Relaxed crystal structures

Ca2Rh9B6 (P6/mmm), relaxed in r2SCAN:
{"group": "P6/mmm", "cell": {"a": 5.603, "c": 8.448}, "sites": [["Ca", "2e", 0, 0, 0.2079], ["Rh", "3f", 0.5, 0, 0], ["Rh", "6i", 0.5, 0, 0.3353], ["B", "4h", "1/3", "2/3", 0.1677], ["B", "2d", "1/3", "2/3", 0.5]]}

Ca2Pd9B6 (P6/mmm), relaxed in PBE:
{"group": "P6/mmm", "cell": {"a": 5.897, "c": 8.343}, "sites": [["Ca", "2e", 0, 0, 0.2157], ["Pd", "3f", 0.5, 0, 0], ["Pd", "6i", 0.5, 0, 0.3349], ["B", "4h", "1/3", "2/3", 0.1668], ["B", "2d", "1/3", "2/3", 0.5]]}

Ca2Os9B6 (P6/mmm), relaxed in PBE:
{"group": "P6/mmm", "cell": {"a": 5.751, "c": 8.407}, "sites": [["Ca", "2e", 0, 0, 0.2012], ["Os", "3f", 0.5, 0, 0], ["Os", "6i", 0.5, 0, 0.336], ["B", "4h", "1/3", "2/3", 0.1677], ["B", "2d", "1/3", "2/3", 0.5]]}

Ca2Ir3Pt6B6 (P6/mmm), relaxed in r2SCAN:
{"group": "P6/mmm", "cell": {"a": 5.823, "c": 8.368}, "sites": [["Ca", "2e", 0, 0, 0.2007], ["Ir", "3f", 0.5, 0, 0], ["Pt", "6i", 0.5, 0, 0.3357], ["B", "4h", "1/3", "2/3", 0.163], ["B", "2d", "1/3", "2/3", 0.5]]}

Ca2Pt9Be4B2 (P6/mmm), relaxed in PBE:
{"group": "P6/mmm", "cell": {"a": 5.556, "c": 9.86}, "sites": [["Ca", "2e", 0, 0, 0.1922], ["Pt", "3f", 0.5, 0, 0], ["Pt", "6i", 0.5, 0, 0.3521], ["Be", "4h", "1/3", "2/3", 0.1718], ["B", "2d", "1/3", "2/3", 0.5]]}

Ca2Rh6Pt3B6 (P6/mmm), relaxed in r2SCAN:
{"group": "P6/mmm", "cell": {"a": 5.692, "c": 8.412}, "sites": [["Ca", "2e", 0, 0, 0.2195], ["Pt", "3f", 0.5, 0, 0], ["Rh", "6i", 0.5, 0, 0.3355], ["B", "4h", "1/3", "2/3", 0.1747], ["B", "2d", "1/3", "2/3", 0.5]]}

Ca2Pt9Cu2B4 (P6/mmm), relaxed in PBE:
{"group": "P6/mmm", "cell": {"a": 5.603, "c": 10.188}, "sites": [["Ca", "2e", 0, 0, 0.1805], ["Pt", "3f", 0.5, 0, 0], ["Pt", "6i", 0.5, 0, 0.2936], ["B", "4h", "1/3", "2/3", 0.1568], ["Cu", "2d", "1/3", "2/3", 0.5]]}

Ca2Ir7Pt2B6 (C222), relaxed in r2SCAN:
{"group": "C222", "cell": {"a": 5.65, "b": 9.857, "c": 8.515}, "sites": [["Ca", "4i", 0, 0, 0.1992], ["Ir", "2b", 0, 0.5, 0], ["Ir", "4j", 0, 0.5, 0.335], ["Ir", "4k", 0.25, 0.25, 0.0012], ["Pt", "4k", 0.25, 0.25, 0.3355], ["Ir", "4k", 0.25, 0.25, 0.6641], ["B", "8l", -0.0081, 0.3355, 0.1654], ["B", "4h", 0, 0.3376, 0.5]]}

Ca2Ir6Pt3B6 (C222), relaxed in r2SCAN:
{"group": "C222", "cell": {"a": 5.705, "b": 9.859, "c": 8.49}, "sites": [["Ca", "4i", 0, 0, 0.2045], ["Pt", "2b", 0, 0.5, 0], ["Ir", "4j", 0, 0.5, 0.3341], ["Ir", "4k", 0.25, 0.25, 0.0013], ["Pt", "4k", 0.25, 0.25, 0.336], ["Ir", "4k", 0.25, 0.25, 0.6641], ["B", "8l", -0.0068, 0.3306, 0.1676], ["B", "4h", 0, 0.3379, 0.5]]}
